Relaxed structures from a DFT study of a Si dangling bond (backed by two Si and one O) near the interface of HfO2 on Si(001)

They can include metastable forms and reference structures, such as a clean host or a free molecule. Learned potentials proposed many of the starting structures, and made any amorphous part.

A reaction's end (H5Hf39O90Si104, charge +1), relaxed in r2SCAN:
238
Lattice="10.8885 0 0 0 10.8885 0 -0.3885 -0.5417 31.6355" pbc="T T T"
O 1.319 9.349 0.144
O 1.2 4.154 0.248
Si 7.63 8.374 0.359
Si 0.156 10.484 0.398
Si 5.347 10.701 0.413
Si 2.412 3.077 0.523
Si 10.878 5.192 0.646
Si 7.439 3.179 0.71
Si 5.822 4.975 0.711
Si 2.384 8.219 0.671
Si 1.24 1.316 1.661
Si 9.317 9.473 1.672
Si 6.532 1.333 1.814
Si 9.305 4.021 1.9
Si 3.973 4.105 1.916
Si 6.695 6.792 1.879
Si 3.922 9.494 1.866
Si 1.143 6.746 1.963
Si 8.007 -0.024 3.088
Si 10.726 2.601 3.126
Si 2.55 0.015 3.16
Si 5.281 8.12 3.212
Si 10.622 8.15 3.184
Si 5.217 2.652 3.263
Si 2.588 5.44 3.263
Si 8.053 5.466 3.274
Si 9.354 1.298 4.518
Si 1.189 4.011 4.515
Si 1.154 9.52 4.501
Si 6.664 9.512 4.51
Si 3.875 1.311 4.611
Si 6.629 4.057 4.552
Si 3.914 6.801 4.61
Si 9.382 6.798 4.637
Si 5.29 -0.047 5.903
Si 10.697 -0.041 5.905
Si 2.525 2.69 5.936
Si 8.005 2.683 5.885
Si 5.271 5.409 5.935
Si 10.757 5.395 5.912
Si 2.517 8.166 5.902
Si 7.986 8.163 5.927
Si 9.367 4.044 7.248
Si 1.161 1.325 7.272
Si 6.642 1.325 7.269
Si 3.902 4.049 7.296
Si 1.203 6.769 7.289
Si 6.634 6.789 7.273
Si 3.908 9.496 7.257
Si 9.352 9.498 7.297
Si 2.549 -0.029 8.603
Si 5.277 2.68 8.639
Si 10.71 2.696 8.63
Si 8.013 5.42 8.595
Si 5.253 8.129 8.625
Si 10.711 8.124 8.644
Si 7.99 -0.031 8.655
Si 2.558 5.415 8.668
Si 3.886 1.316 9.989
Si 9.362 1.344 9.996
Si 1.179 4.04 10.015
Si 6.658 4.076 9.959
Si 9.354 6.748 10.003
Si 3.934 6.771 10.022
Si 1.213 9.494 9.973
Si 6.6 9.486 9.999
Si -0.131 -0.014 11.322
Si 8.017 2.742 11.328
Si 7.943 8.082 11.336
Si 5.225 -0.043 11.361
Si 2.543 2.672 11.373
Si 5.304 5.391 11.361
Si 10.722 5.406 11.387
Si 2.564 8.145 11.353
Si 6.578 1.42 12.609
Si 9.353 9.482 12.565
Si 3.931 4.028 12.709
Si 1.242 6.764 12.713
Si 1.199 1.317 12.773
Si 9.367 4.052 12.773
Si 6.623 6.726 12.785
Si 3.886 9.478 12.776
Si 7.979 0.027 13.786
Si 10.688 8.143 13.944
Si -0.115 2.725 14.146
Si 5.262 2.687 14.115
Si 2.643 5.405 14.088
Si 5.22 8.074 14.132
Si 2.545 -0.036 14.176
Si 8 5.371 14.177
Si 6.686 9.579 15.149
Si 9.254 1.302 15.258
Si 9.476 6.751 15.395
Si 1.126 9.414 15.414
Si 1.315 4.081 15.516
Si 3.959 1.295 15.558
Si 6.577 4.044 15.571
Si 3.917 6.719 15.633
Si 8.126 8.325 16.418
Si 10.338 10.6 16.539
Si 5.55 -0.026 16.739
Si 7.665 2.289 16.678
Si 0.337 5.854 16.715
Si 1.977 7.614 16.657
Si 2.914 2.951 16.894
Si 5.134 5.2 17.101
O 9.209 9.461 17.197
O 6.646 1.11 17.292
O 7.005 7.643 17.34
O 4.035 4.005 17.582
H 8.353 2.813 17.908
O 10.578 0.431 18.012
O 5.011 9.904 17.983
H 2.154 8.056 18.059
O -0.028 5.401 18.228
O 2.357 2.313 18.301
O 5.729 5.759 18.527
Hf 5.962 7.997 19.01
H 7.977 1.707 19.068
Hf 9.276 10.157 19.278
O 7.697 9.028 19.395
Hf 0.985 1.407 19.462
O 3.901 7.895 19.572
O 1.649 10.305 19.563
O 8.058 1.008 19.746
Hf 3.658 9.992 19.712
O 10.559 2.833 19.809
O 8.579 6.15 19.858
O 4.316 1.056 19.988
O 5.977 2.998 20.034
Hf 10.117 4.861 19.975
Hf 3.94 3.179 20.2
O 10.132 8.707 20.266
Hf 6.826 4.953 20.444
O 2.48 4.572 20.48
O 5.465 9.72 20.648
O 8.5 3.761 20.656
O 6.516 7.136 20.718
O 10.414 0.372 20.773
Hf 6.191 0.852 20.858
O 4.815 5.064 21.041
O 2.05 1.972 21.082
Hf 3.328 6.619 21.128
Hf 8.372 7.846 21.157
Hf 9.256 2.037 21.471
O 0.35 5.298 21.545
Hf 0.863 9.593 21.495
O 1.525 7.665 21.574
O 2.948 10.066 21.646
O 7.651 10.028 21.815
O 7.326 1.929 22.193
O 4.019 2.91 22.236
Hf 1.681 3.843 22.301
O 4.426 7.659 22.329
O 9.139 6.381 22.417
O 6.904 4.968 22.489
O -0.226 2.88 22.598
O 5.219 0.496 22.663
Hf 3.168 0.888 22.75
O 10.184 8.77 22.822
Hf 5.672 9.116 22.774
O 3.032 5.461 22.929
Hf 0.166 6.791 23.002
Hf 5.016 4.568 23.223
O 7.417 8.024 23.176
O 1.083 -0.194 23.253
O 9.259 0.817 23.411
O 2.042 2.297 23.698
Hf 8.621 9.805 23.691
Hf 7.849 6.037 24.023
Hf 0.227 1.517 24.139
Hf 6.799 1.526 24.131
O 0.871 5.076 24.065
O 1.642 7.772 24.334
O 5.963 3.273 24.387
O 6.699 10.387 24.397
O 3.303 -0.204 24.506
O 5.748 6.035 24.504
O 4.968 8.639 24.748
O 9.945 6.694 24.833
Hf 2.622 6.035 24.961
O 3.678 4.291 25.096
O 8.552 4.462 25.219
Hf 1.665 9.605 25.288
O 5.165 1.364 25.625
O 0.277 2.91 25.567
O 8.889 9.671 25.677
O 0.745 0.438 25.813
O 8.019 1.562 25.768
Hf 10.531 4.852 25.784
O 7.664 7.123 25.799
Hf 4.769 10.314 25.923
Hf 5.69 7.299 26.097
Hf 4.404 3.04 26.414
O 3.676 6.886 26.479
O 1.425 5.72 26.557
Hf 9.426 7.823 26.563
O 0.361 8.748 26.727
O 3.05 9.532 26.801
Hf 7.825 3.328 26.883
O 5.968 4.225 26.891
O 6.23 9.234 27.04
Hf 8.028 -0.102 27.316
Hf 0.503 1.872 27.391
O 2.534 2.736 27.352
O 9.801 3.439 27.372
O 9.896 6.045 27.509
O 9.831 0.545 27.869
O 4.501 0.351 27.957
O 7.113 1.726 28.024
Hf 2.384 6.734 28.139
O 6.148 6.766 28.091
O 8.909 8.95 28.198
O 1.444 0.266 28.564
O 3.71 5.325 28.66
Hf -0.061 9.764 28.702
O 4.763 2.984 28.757
O 7.843 4.358 28.754
Hf 5.879 4.927 28.888
Hf 3.129 9.978 28.851
Hf 10.131 4.688 29.032
O 1.638 8.515 29.01
O 0.561 3.03 29.101
O 6.936 -0.424 29.187
Hf 2.539 3.666 29.164
O 1.235 5.426 29.183
O 4.343 8.417 29.186
Hf 6.34 8.503 29.181
Hf 5.654 1.197 29.291
O 7.472 7.356 30.46
O 10.207 10.267 30.517
O 4.407 -0.056 30.62
O 2.802 2.445 30.727
O 5.349 4.883 30.791
H 7.249 2.302 30.859
O 9.788 5.156 30.917
H 2.647 7.003 31.147
O 6.068 9.007 31.54

A reaction's end (H5Hf39O90Si104, charge +1), relaxed in r2SCAN under constraints:
238
Lattice="10.8885 0 0 0 10.8885 0 -0.3885 -0.5417 31.6355" pbc="T T T"
O 1.321 9.34 0.157
O 1.193 4.14 0.267
Si 7.635 8.37 0.374
Si 0.156 10.474 0.402
Si 5.354 10.698 0.421
Si 2.408 3.064 0.529
Si 10.871 5.18 0.648
Si 7.444 3.169 0.722
Si 5.825 4.963 0.719
Si 2.387 8.209 0.675
Si 1.237 1.306 1.668
Si 9.321 9.466 1.684
Si 6.534 1.326 1.827
Si 9.302 4.013 1.912
Si 3.973 4.094 1.92
Si 6.695 6.783 1.887
Si 3.924 9.487 1.868
Si 1.141 6.737 1.962
Si 8.009 -0.031 3.096
Si 10.725 2.591 3.131
Si 2.549 0.005 3.162
Si 5.279 8.112 3.215
Si 10.625 8.141 3.189
Si 5.217 2.644 3.269
Si 2.586 5.431 3.262
Si 8.051 5.459 3.281
Si 9.353 1.291 4.524
Si 1.188 4.004 4.516
Si 1.154 9.512 4.504
Si 6.662 9.504 4.512
Si 3.873 1.303 4.613
Si 6.628 4.051 4.557
Si 3.911 6.793 4.61
Si 9.381 6.792 4.641
Si 5.287 -0.056 5.903
Si 10.696 -0.049 5.906
Si 2.522 2.682 5.935
Si 8.004 2.676 5.888
Si 5.268 5.402 5.935
Si 10.757 5.387 5.912
Si 2.516 8.158 5.903
Si 7.984 8.156 5.927
Si 1.16 1.318 7.271
Si 6.638 1.318 7.266
Si 3.898 4.042 7.293
Si 9.368 4.038 7.25
Si 1.201 6.762 7.287
Si 6.63 6.782 7.271
Si 3.906 9.488 7.257
Si 9.348 9.492 7.295
Si 2.544 -0.037 8.6
Si 5.273 2.672 8.633
Si 10.711 2.688 8.63
Si 8.011 5.415 8.591
Si 5.249 8.12 8.624
Si 10.707 8.119 8.639
Si 7.984 -0.037 8.651
Si 2.555 5.408 8.665
Si 6.652 4.069 9.948
Si 3.883 1.309 9.981
Si 9.356 1.337 9.99
Si 1.179 4.036 10.014
Si 9.35 6.745 9.997
Si 3.926 6.765 10.02
Si 1.206 9.489 9.969
Si 6.595 9.48 9.994
Si 10.748 -0.02 11.316
Si 8.012 2.74 11.316
Si 2.552 8.137 11.348
Si 7.938 8.078 11.33
Si 5.214 -0.055 11.355
Si 2.545 2.663 11.367
Si 5.303 5.383 11.352
Si 10.721 5.407 11.38
Si 6.58 1.407 12.59
Si 9.36 9.463 12.565
Si 3.93 4.028 12.702
Si 1.237 6.757 12.715
Si 1.192 1.313 12.759
Si 9.359 4.053 12.757
Si 6.616 6.724 12.773
Si 3.87 9.47 12.77
Si 7.959 -0.003 13.772
Si 10.684 8.128 13.959
Si -0.106 2.747 14.12
Si 5.255 2.652 14.105
Si 2.639 5.4 14.086
Si 5.205 8.06 14.117
Si 2.522 -0.046 14.165
Si 8.014 5.389 14.162
Si 6.667 9.554 15.14
Si 9.316 1.267 15.215
Si 9.462 6.76 15.428
Si 1.109 9.413 15.426
Si 3.923 1.287 15.543
Si 1.301 4.092 15.514
Si 6.533 4.121 15.544
Si 3.903 6.722 15.629
Si 7.494 2.177 16.3
Si 8.096 8.328 16.451
Si 10.323 10.575 16.586
Si 5.49 -0.065 16.706
Si 0.336 5.862 16.737
Si 1.975 7.62 16.664
Si 2.885 2.945 16.88
Si 5.085 5.218 17.129
O 6.621 1.126 17.175
O 9.159 9.483 17.201
O 6.954 7.644 17.338
O 4.008 4 17.544
H 8.672 3.905 17.847
O 10.561 0.435 18.023
O 4.993 9.9 17.962
H 2.177 8.047 18.066
O 2.311 2.287 18.25
H 8.659 3.315 18.316
O 0.003 5.422 18.251
O 5.696 5.756 18.538
Hf 5.963 8 19.064
Hf 9.211 10.245 19.329
O 7.707 8.989 19.404
Hf 0.991 1.406 19.486
O 1.66 10.302 19.544
O 3.898 7.898 19.583
Hf 3.665 10.011 19.725
O 10.56 2.843 19.791
O 8.573 6.145 19.845
O 8.073 0.937 19.855
O 4.35 1.068 19.931
O 5.993 3.031 20.037
Hf 10.115 4.866 20.003
Hf 3.965 3.175 20.26
O 10.108 8.75 20.306
O 2.492 4.557 20.495
Hf 6.838 4.954 20.49
O 5.487 9.717 20.621
O 8.52 3.792 20.734
O 10.471 0.382 20.79
Hf 6.255 0.873 20.797
O 6.52 7.124 20.755
O 2.095 1.975 21.076
O 4.821 5.064 21.082
Hf 3.332 6.623 21.155
Hf 8.387 7.86 21.182
Hf 9.209 2.009 21.421
Hf 0.851 9.586 21.49
O 0.362 5.293 21.557
O 1.522 7.658 21.586
O 2.948 10.075 21.64
O 7.634 9.928 21.871
O 7.301 1.933 22.203
O 4.061 2.879 22.27
Hf 1.668 3.823 22.307
O 4.42 7.678 22.338
O 9.143 6.362 22.415
O 6.905 4.947 22.525
O -0.215 2.838 22.567
O 5.234 0.456 22.654
Hf 3.19 0.863 22.774
Hf 5.698 9.121 22.775
O 3.035 5.448 22.947
O 10.188 8.753 22.853
Hf 0.165 6.781 23.016
O 7.427 7.987 23.237
O 1.082 -0.221 23.261
Hf 5.017 4.548 23.258
O 9.238 0.787 23.399
O 2.045 2.275 23.697
Hf 8.625 9.778 23.727
Hf 7.85 6.029 24.035
Hf 0.215 1.496 24.11
Hf 6.777 1.501 24.123
O 0.866 5.056 24.073
O 5.98 3.262 24.436
O 1.637 7.748 24.352
O 6.692 10.366 24.431
O 3.3 -0.244 24.511
O 5.74 6.016 24.526
O 9.937 6.674 24.845
O 4.975 8.611 24.763
Hf 2.618 6.014 24.971
O 3.672 4.266 25.106
O 8.552 4.439 25.225
Hf 1.657 9.586 25.293
O 5.13 1.34 25.605
O 0.261 2.88 25.555
O 8.881 9.638 25.71
O 0.729 0.414 25.806
O 8.004 1.531 25.77
Hf 10.523 4.821 25.785
O 7.66 7.075 25.843
Hf 4.777 10.285 25.923
Hf 5.683 7.275 26.113
Hf 4.398 3.013 26.419
O 3.667 6.858 26.498
O 1.416 5.686 26.564
Hf 9.417 7.79 26.587
O 0.357 8.72 26.747
O 3.052 9.505 26.806
Hf 7.809 3.305 26.865
O 5.952 4.209 26.906
O 6.234 9.214 27.059
Hf 8.02 -0.12 27.324
O 2.521 2.712 27.35
Hf 0.491 1.844 27.378
O 9.786 3.402 27.369
O 9.896 6.01 27.52
O 9.826 0.517 27.876
O 4.499 0.334 27.956
O 7.097 1.711 28.021
Hf 2.355 6.697 28.142
O 6.134 6.747 28.116
O 8.902 8.919 28.223
O 1.44 0.24 28.563
O 3.692 5.306 28.682
Hf -0.063 9.74 28.705
O 4.746 2.965 28.767
O 7.836 4.334 28.755
Hf 3.128 9.951 28.841
Hf 5.871 4.906 28.892
Hf 10.107 4.646 29.032
O 1.643 8.487 29.021
O 0.546 2.997 29.101
O 6.939 -0.432 29.202
Hf 2.523 3.639 29.162
O 1.215 5.391 29.194
O 4.37 8.434 29.23
Hf 6.359 8.491 29.189
Hf 5.644 1.18 29.29
O 7.486 7.349 30.483
O 10.205 10.253 30.525
O 4.415 -0.046 30.643
O 2.79 2.428 30.736
O 5.354 4.867 30.803
H 7.266 2.293 30.876
O 9.773 5.129 30.923
H 2.651 6.991 31.155
O 6.081 9.007 31.568

A reaction's end (H5Hf39O90Si104, charge +1), relaxed in HSE06:
238
Lattice="10.8885 0 0 0 10.8885 0 -0.3885 -0.5417 31.6355" pbc="T T T"
O 1.333 9.366 0.176
O 1.195 4.157 0.284
Si 7.637 8.389 0.401
Si 0.161 10.491 0.418
Si 5.361 10.711 0.436
Si 2.399 3.077 0.565
Si 5.828 4.974 0.742
Si 10.869 5.192 0.658
Si 2.386 8.232 0.71
Si 7.44 3.186 0.764
Si 1.229 1.324 1.697
Si 9.323 9.489 1.704
Si 6.53 1.339 1.855
Si 9.305 4.036 1.935
Si 3.971 4.113 1.94
Si 6.69 6.804 1.904
Si 3.926 9.512 1.891
Si 1.131 6.755 1.977
Si 8.012 -0.009 3.118
Si 2.552 0.029 3.185
Si 10.724 2.615 3.156
Si 5.281 8.136 3.236
Si 10.623 8.162 3.208
Si 5.214 2.665 3.289
Si 2.583 5.455 3.277
Si 8.051 5.484 3.298
Si 9.351 1.316 4.545
Si 1.19 4.028 4.535
Si 1.155 9.534 4.519
Si 6.665 9.527 4.532
Si 3.872 1.329 4.636
Si 6.627 4.075 4.57
Si 3.909 6.818 4.625
Si 9.379 6.817 4.66
Si 5.292 -0.028 5.92
Si 10.699 -0.024 5.92
Si 8.003 2.703 5.902
Si 5.269 5.429 5.946
Si 10.758 5.413 5.927
Si 2.517 8.184 5.917
Si 7.986 8.183 5.947
Si 2.524 2.711 5.956
Si 1.16 1.345 7.285
Si 6.64 1.348 7.283
Si 3.902 4.073 7.308
Si 9.366 4.066 7.26
Si 1.203 6.79 7.301
Si 6.63 6.81 7.284
Si 3.908 9.515 7.268
Si 9.352 9.521 7.311
Si 2.55 -0.007 8.61
Si 5.277 2.707 8.648
Si 10.71 2.719 8.638
Si 8.012 5.444 8.601
Si 5.253 8.152 8.634
Si 7.991 -0.005 8.665
Si 2.559 5.44 8.677
Si 10.713 8.148 8.652
Si 3.886 1.343 9.989
Si 9.362 1.372 10.004
Si 1.179 4.065 10.018
Si 6.657 4.104 9.966
Si 3.935 6.797 10.03
Si 9.353 6.774 10.003
Si 1.213 9.519 9.979
Si 6.599 9.514 10.002
Si -0.13 0.015 11.323
Si 8.018 2.774 11.332
Si 7.944 8.109 11.331
Si 5.227 -0.008 11.358
Si 2.544 2.698 11.371
Si 5.305 5.42 11.368
Si 10.722 5.433 11.382
Si 2.565 8.172 11.355
Si 6.578 1.455 12.609
Si 9.35 9.511 12.557
Si 3.933 4.049 12.706
Si 1.242 6.786 12.707
Si 1.199 1.35 12.771
Si 9.365 4.089 12.771
Si 6.627 6.763 12.783
Si 3.886 9.519 12.765
Si 7.979 0.057 13.775
Si 10.689 8.172 13.925
Si 5.271 2.723 14.119
Si -0.119 2.76 14.135
Si 2.641 5.424 14.077
Si 5.224 8.124 14.113
Si 2.552 0.002 14.169
Si 8 5.408 14.176
Si 6.683 9.626 15.149
Si 9.253 1.334 15.24
Si 9.476 6.797 15.385
Si 1.128 9.442 15.385
Si 1.309 4.103 15.511
Si 3.966 1.329 15.557
Si 6.591 4.078 15.575
Si 3.921 6.761 15.584
Si 8.139 8.385 16.409
Si 10.354 -0.248 16.512
Si 1.986 7.644 16.613
Si 7.698 2.326 16.689
Si 0.343 5.894 16.687
Si 5.56 0.023 16.755
Si 2.928 2.994 16.89
Si 5.13 5.279 17.068
O 9.206 9.533 17.176
O 6.63 1.185 17.304
O 7.047 7.735 17.374
O 4.01 4.106 17.498
H 8.395 2.854 17.894
O 10.628 0.474 17.976
H 2.182 8.08 18.014
O 5.037 9.937 18.005
O -0.011 5.454 18.207
O 2.453 2.335 18.328
O 5.692 5.891 18.489
H 6.417 2.688 19.014
Hf 5.959 8.028 19.023
Hf 9.256 10.265 19.244
Hf 1.005 1.427 19.437
O 7.679 9.103 19.458
O 1.686 10.332 19.533
O 5.961 3.297 19.601
O 3.864 7.895 19.582
Hf 3.672 10.006 19.719
O 10.594 2.877 19.793
O 8.089 0.921 19.86
Hf 10.124 4.892 19.934
O 8.615 6.228 19.851
O 4.547 1.024 20.019
Hf 3.936 3.133 20.249
O 10.114 8.785 20.255
Hf 6.86 5.094 20.439
O 2.485 4.513 20.493
O 8.474 3.815 20.582
O 10.483 0.417 20.745
O 6.545 7.16 20.742
O 5.409 9.546 20.706
Hf 6.373 0.48 20.901
O 2.15 1.96 21.037
O 4.831 4.998 21.024
Hf 3.301 6.574 21.115
Hf 8.427 7.895 21.177
Hf 9.174 2.049 21.34
O 0.345 5.296 21.522
Hf 0.843 9.593 21.464
O 1.511 7.655 21.574
O 2.929 10.083 21.634
O 7.555 9.917 21.924
O 7.254 1.889 22.119
O 4.15 2.819 22.24
Hf 1.616 3.806 22.285
O 9.131 6.362 22.414
O 4.394 7.547 22.36
O -0.258 2.82 22.549
O 6.902 4.982 22.473
O 5.251 0.339 22.719
Hf 3.221 0.846 22.766
O 10.121 8.737 22.782
O 3.025 5.375 22.916
Hf 5.641 8.979 22.858
Hf 0.15 6.774 23.006
Hf 5.042 4.518 23.23
O 1.044 -0.265 23.256
O 7.423 7.972 23.26
O 9.182 0.766 23.396
O 2.022 2.248 23.635
Hf 8.594 9.754 23.773
O 0.854 5.037 24.042
Hf 7.848 6.004 24.038
Hf 0.191 1.461 24.078
Hf 6.779 1.476 24.089
O 1.629 7.717 24.343
O 6.079 3.263 24.361
O 3.288 -0.259 24.512
O 5.751 5.996 24.523
O 6.694 10.337 24.514
O 9.935 6.653 24.838
O 4.94 8.575 24.785
Hf 2.62 5.97 24.943
O 3.7 4.227 25.091
O 8.557 4.424 25.218
Hf 1.658 9.561 25.297
O 0.257 2.843 25.529
O 5.106 1.365 25.569
O 8.917 9.608 25.718
O 0.716 0.39 25.78
O 7.987 1.506 25.763
Hf 10.522 4.785 25.773
O 7.661 7.058 25.846
Hf 4.792 10.29 25.916
Hf 5.684 7.238 26.143
Hf 4.358 2.986 26.457
O 1.421 5.644 26.532
O 3.658 6.813 26.481
Hf 9.43 7.752 26.595
O 0.366 8.685 26.744
Hf 7.797 3.277 26.847
O 3.067 9.487 26.793
O 5.936 4.165 26.906
O 6.218 9.172 27.058
Hf 8.025 -0.143 27.322
O 9.782 3.374 27.343
Hf 0.481 1.813 27.363
O 2.499 2.691 27.366
O 9.904 5.971 27.507
O 4.511 0.318 27.936
O 9.829 0.485 27.872
O 7.111 1.683 28.021
Hf 2.339 6.651 28.121
O 6.122 6.713 28.134
O 8.917 8.894 28.218
O 1.441 0.209 28.541
O 7.831 4.305 28.734
O 3.675 5.263 28.676
Hf -0.059 9.719 28.72
O 4.739 2.93 28.775
Hf 3.134 9.922 28.819
Hf 5.856 4.862 28.902
Hf 10.082 4.607 29.029
O 1.655 8.456 28.999
O 0.519 2.964 29.091
O 6.945 -0.459 29.18
Hf 2.486 3.613 29.188
O 1.201 5.354 29.172
O 4.38 8.431 29.24
Hf 6.361 8.469 29.206
Hf 5.655 1.15 29.289
O 7.488 7.363 30.511
O 10.224 10.252 30.532
O 4.442 -0.041 30.641
O 2.765 2.425 30.763
O 5.37 4.84 30.811
H 7.248 2.306 30.914
O 9.782 5.109 30.914
H 2.649 7.014 31.189
O 6.087 9.022 31.581

A reaction's end (H5Hf39O90Si104, charge +1), relaxed in HSE06:
238
Lattice="10.8885 0 0 0 10.8885 0 -0.3885 -0.5417 31.6355" pbc="T T T"
O 1.321 9.357 0.173
O 1.19 4.15 0.282
Si 7.627 8.389 0.379
Si 0.158 10.491 0.409
Si 5.351 10.711 0.429
Si 2.406 3.082 0.546
Si 5.824 4.977 0.731
Si 10.874 5.194 0.66
Si 2.38 8.228 0.702
Si 7.436 3.186 0.751
Si 1.234 1.322 1.681
Si 9.317 9.483 1.687
Si 6.527 1.336 1.842
Si 9.302 4.031 1.922
Si 3.971 4.11 1.932
Si 6.69 6.802 1.893
Si 3.921 9.507 1.884
Si 1.136 6.75 1.979
Si 8.007 -0.019 3.105
Si 10.723 2.607 3.141
Si 2.546 0.023 3.176
Si 5.277 8.127 3.226
Si 10.616 8.156 3.196
Si 5.21 2.657 3.279
Si 2.584 5.445 3.275
Si 8.047 5.476 3.287
Si 9.35 1.304 4.531
Si 1.187 4.016 4.525
Si 1.15 9.524 4.509
Si 6.662 9.516 4.521
Si 3.87 1.317 4.626
Si 6.624 4.064 4.559
Si 3.909 6.807 4.62
Si 9.376 6.806 4.649
Si 5.286 -0.043 5.909
Si 10.693 -0.038 5.911
Si 2.519 2.695 5.946
Si 7.999 2.688 5.89
Si 5.266 5.413 5.94
Si 10.753 5.399 5.917
Si 2.511 8.17 5.907
Si 7.981 8.168 5.936
Si 9.362 4.048 7.25
Si 1.156 1.328 7.275
Si 6.637 1.33 7.272
Si 3.898 4.053 7.299
Si 1.199 6.772 7.291
Si 6.628 6.792 7.276
Si 3.904 9.499 7.258
Si 9.347 9.502 7.301
Si 2.543 -0.027 8.601
Si 5.271 2.683 8.639
Si 10.704 2.698 8.628
Si 8.008 5.422 8.593
Si 5.247 8.131 8.624
Si 10.706 8.126 8.643
Si 7.984 -0.027 8.655
Si 2.552 5.418 8.668
Si 3.881 1.317 9.983
Si 9.357 1.346 9.993
Si 1.173 4.041 10.009
Si 6.653 4.077 9.954
Si 9.348 6.749 9.997
Si 3.929 6.773 10.018
Si 1.208 9.496 9.968
Si 6.594 9.488 9.993
Si -0.138 -0.014 11.313
Si 8.012 2.744 11.32
Si 2.557 8.146 11.344
Si 7.936 8.082 11.325
Si 5.219 -0.043 11.353
Si 2.535 2.67 11.361
Si 5.298 5.391 11.352
Si 10.716 5.406 11.378
Si 6.573 1.421 12.596
Si 9.345 9.481 12.551
Si 3.924 4.025 12.691
Si 1.235 6.763 12.699
Si 1.192 1.316 12.761
Si 9.361 4.052 12.762
Si 6.618 6.727 12.772
Si 3.88 9.478 12.764
Si 7.972 0.024 13.769
Si 10.681 8.141 13.925
Si -0.121 2.723 14.131
Si 5.255 2.686 14.095
Si 2.635 5.401 14.065
Si 5.214 8.072 14.115
Si 2.539 -0.037 14.16
Si 7.994 5.371 14.161
Si 6.677 9.579 15.133
Si 9.249 1.298 15.239
Si 9.469 6.753 15.377
Si 1.118 9.409 15.391
Si 3.954 1.295 15.535
Si 6.569 4.044 15.549
Si 1.308 4.081 15.494
Si 3.91 6.71 15.603
Si 8.122 8.329 16.4
Si 10.333 10.595 16.523
Si 7.656 2.286 16.649
Si 1.972 7.604 16.622
Si 5.541 -0.024 16.721
Si 0.328 5.85 16.693
Si 2.908 2.951 16.869
Si 5.125 5.199 17.079
O 9.205 9.461 17.182
O 6.637 1.113 17.261
O 7.006 7.661 17.332
O 4.026 4.005 17.546
H 8.343 2.804 17.881
O 10.583 0.417 17.996
H 2.168 8.043 18.023
O 5.005 9.918 17.973
O -0.042 5.399 18.203
O 2.344 2.306 18.266
O 5.718 5.762 18.501
Hf 5.965 7.998 19.003
H 7.966 1.681 19.051
Hf 9.282 10.15 19.264
Hf 0.991 1.407 19.446
O 7.707 9.019 19.401
O 3.904 7.904 19.568
O 1.654 10.311 19.559
O 8.054 0.994 19.736
Hf 3.666 9.998 19.712
O 10.564 2.83 19.804
O 8.587 6.143 19.87
O 4.32 1.061 19.999
Hf 10.124 4.857 19.96
O 5.978 2.998 20.052
Hf 3.946 3.184 20.22
O 10.132 8.711 20.269
O 2.49 4.581 20.487
Hf 6.831 4.95 20.453
O 8.508 3.758 20.645
O 5.47 9.725 20.642
O 6.522 7.125 20.7
O 10.416 0.373 20.752
Hf 6.194 0.85 20.864
O 4.821 5.065 21.047
O 2.059 1.986 21.065
Hf 3.336 6.625 21.13
Hf 8.371 7.842 21.154
Hf 9.263 2.037 21.46
O 0.347 5.297 21.539
Hf 0.863 9.594 21.488
O 1.526 7.667 21.576
O 2.945 10.072 21.639
O 7.636 10.022 21.829
O 7.339 1.916 22.196
O 4.015 2.917 22.245
Hf 1.681 3.848 22.298
O 4.434 7.665 22.324
O 9.143 6.39 22.425
O 6.909 4.97 22.492
O -0.223 2.875 22.591
O 5.218 0.497 22.664
Hf 3.163 0.887 22.746
O 10.19 8.775 22.822
Hf 5.676 9.121 22.779
O 3.038 5.468 22.93
Hf 0.167 6.793 23.001
O 1.094 -0.188 23.244
Hf 5.018 4.575 23.229
O 7.42 8.022 23.173
O 9.276 0.805 23.403
O 2.039 2.297 23.685
Hf 8.62 9.804 23.689
Hf 7.854 6.037 24.029
Hf 0.231 1.517 24.133
Hf 6.786 1.526 24.132
O 0.876 5.081 24.064
O 1.64 7.771 24.338
O 5.959 3.272 24.386
O 6.699 10.388 24.398
O 3.31 -0.211 24.501
O 5.761 6.033 24.51
O 9.948 6.686 24.836
O 4.979 8.634 24.755
Hf 2.621 6.037 24.961
O 3.686 4.299 25.095
O 8.558 4.461 25.229
Hf 1.671 9.608 25.287
O 5.158 1.364 25.628
O 0.277 2.904 25.567
O 8.886 9.661 25.676
O 0.754 0.441 25.804
O 8.008 1.557 25.766
Hf 10.535 4.848 25.787
O 7.671 7.12 25.803
Hf 4.776 10.309 25.922
Hf 5.698 7.295 26.107
Hf 4.404 3.042 26.412
O 3.679 6.881 26.48
O 1.431 5.719 26.557
Hf 9.436 7.82 26.561
O 0.362 8.756 26.724
O 3.058 9.535 26.796
Hf 7.833 3.321 26.891
O 5.973 4.206 26.905
O 6.23 9.221 27.044
Hf 8.042 -0.11 27.319
Hf 0.513 1.867 27.388
O 2.543 2.733 27.357
O 9.812 3.44 27.373
O 9.908 6.041 27.509
O 9.845 0.539 27.866
O 4.517 0.335 27.961
O 7.133 1.715 28.034
Hf 2.391 6.718 28.139
O 6.148 6.756 28.104
O 8.926 8.951 28.194
O 1.453 0.258 28.561
O 3.717 5.309 28.665
Hf -0.051 9.763 28.705
O 4.77 2.968 28.768
O 7.849 4.35 28.753
Hf 3.137 9.97 28.842
Hf 5.881 4.911 28.899
Hf 10.139 4.682 29.035
O 1.649 8.505 28.998
O 0.568 3.027 29.095
O 6.947 -0.436 29.181
Hf 2.543 3.656 29.174
O 1.247 5.413 29.185
O 4.35 8.421 29.198
Hf 6.341 8.498 29.188
Hf 5.669 1.182 29.29
O 7.468 7.372 30.483
O 10.226 10.265 30.524
O 4.427 -0.047 30.632
O 2.788 2.454 30.751
O 5.365 4.861 30.806
H 7.249 2.306 30.902
O 9.8 5.145 30.921
H 2.644 7.015 31.179
O 6.07 9.019 31.566
